Relaxed structures: BiOCl on MgAl2Se4

In the stack, the two sheets are strained by up to about 3% to share a cell.

The stack (Al24Bi20Cl20Mg12O20Se48), relaxed in r2SCAN+rVV10:
144
Lattice="7.7197 0 0 0 19.6834 0 0 0 32.3689" pbc="T T F"
Se 1.93 3.265 6.973
Se 5.79 3.265 6.973
Se 0 6.545 6.972
Se 3.86 6.545 6.972
Se 1.93 9.827 6.971
Se 5.79 9.827 6.971
Se 0 13.107 6.972
Se 3.86 13.107 6.972
Se 1.93 16.388 6.973
Se 5.79 16.388 6.973
Se 0 19.667 6.974
Se 3.86 19.667 6.974
Al 0 2.184 8.049
Al 3.86 2.184 8.049
Al 1.93 5.464 8.048
Al 5.79 5.464 8.048
Al 0 8.745 8.046
Al 3.86 8.745 8.046
Al 1.93 12.025 8.048
Al 5.79 12.025 8.048
Al 0 15.305 8.049
Al 3.86 15.305 8.049
Al 1.93 18.586 8.05
Al 5.79 18.586 8.05
Se 0.001 2.214 10.329
Se 3.86 2.214 10.329
Se 1.93 5.495 10.328
Se 5.79 5.495 10.328
Se 0.001 8.776 10.325
Se 3.86 8.776 10.325
Se 1.93 12.058 10.328
Se 5.79 12.058 10.328
Se 0 15.338 10.329
Se 3.86 15.338 10.329
Se 1.931 18.618 10.332
Se 5.791 18.618 10.332
Mg 0.002 0.016 11.777
Mg 3.862 0.016 11.777
Mg 1.932 3.296 11.776
Mg 5.792 3.296 11.776
Mg 0.002 6.576 11.774
Mg 3.861 6.576 11.774
Mg 1.932 9.859 11.773
Mg 5.792 9.859 11.773
Mg 0.002 13.138 11.776
Mg 3.861 13.138 11.776
Mg 1.932 16.419 11.777
Mg 5.791 16.419 11.777
Se 1.93 1.08 13.249
Se 5.79 1.08 13.249
Se 0.002 4.358 13.243
Se 3.862 4.358 13.243
Se 1.929 7.642 13.225
Se 5.789 7.642 13.225
Se 0.002 10.918 13.236
Se 3.862 10.918 13.236
Se 1.93 14.204 13.241
Se 5.79 14.204 13.241
Se 0.001 17.482 13.254
Se 3.861 17.482 13.254
Al 1.929 1.096 15.533
Al 5.789 1.096 15.533
Al 0.001 4.374 15.527
Al 3.86 4.374 15.527
Al 1.926 7.659 15.505
Al 5.786 7.659 15.505
Al 0.002 10.924 15.518
Al 3.862 10.924 15.518
Al 1.928 14.209 15.524
Al 5.788 14.209 15.524
Al 0.001 17.493 15.539
Al 3.861 17.493 15.539
Se 3.858 0.012 16.611
Se 7.718 0.012 16.611
Se 1.933 3.298 16.614
Se 5.793 3.298 16.614
Se 3.854 6.582 16.576
Se 7.714 6.582 16.576
Se 1.934 9.848 16.6
Se 5.794 9.848 16.6
Se 3.856 13.119 16.588
Se 7.716 13.119 16.588
Se 1.932 16.403 16.618
Se 5.792 16.403 16.618
Cl 0.308 2.133 20.081
Cl 4.168 2.133 20.081
Cl 0.321 6.058 20.121
Cl 4.181 6.058 20.121
Cl 0.298 10.01 20.084
Cl 4.157 10.01 20.084
Cl 0.317 13.966 20.11
Cl 4.177 13.966 20.11
Cl 0.308 17.877 20.084
Cl 4.168 17.877 20.084
Bi 2.24 0.166 21.453
Bi 6.1 0.166 21.453
Bi 2.237 4.1 21.457
Bi 6.097 4.1 21.457
Bi 2.239 8.042 21.461
Bi 6.099 8.042 21.461
Bi 2.24 11.976 21.461
Bi 6.1 11.976 21.461
Bi 2.237 15.915 21.454
Bi 6.097 15.915 21.454
O 0.309 0.167 22.716
O 4.169 0.167 22.716
O 2.239 2.133 22.698
O 6.098 2.133 22.698
O 0.31 4.1 22.723
O 4.17 4.1 22.723
O 2.241 6.072 22.702
O 6.1 6.072 22.702
O 0.309 8.043 22.72
O 4.169 8.043 22.72
O 2.238 10.009 22.7
O 6.098 10.009 22.7
O 0.309 11.975 22.72
O 4.169 11.975 22.72
O 2.24 13.944 22.702
O 6.1 13.944 22.702
O 0.309 15.915 22.723
O 4.169 15.915 22.723
O 2.239 17.885 22.698
O 6.099 17.885 22.698
Bi 0.309 2.133 23.963
Bi 4.169 2.133 23.962
Bi 0.309 6.069 23.962
Bi 4.169 6.069 23.962
Bi 0.309 10.009 23.966
Bi 4.169 10.009 23.966
Bi 0.309 13.949 23.962
Bi 4.169 13.949 23.962
Bi 0.309 17.883 23.961
Bi 4.168 17.883 23.961
Cl 2.239 0.167 25.331
Cl 6.099 0.167 25.331
Cl 2.242 4.103 25.333
Cl 6.101 4.103 25.333
Cl 2.239 8.041 25.331
Cl 6.099 8.041 25.331
Cl 2.241 11.973 25.332
Cl 6.101 11.973 25.332
Cl 2.242 15.915 25.334
Cl 6.102 15.915 25.334
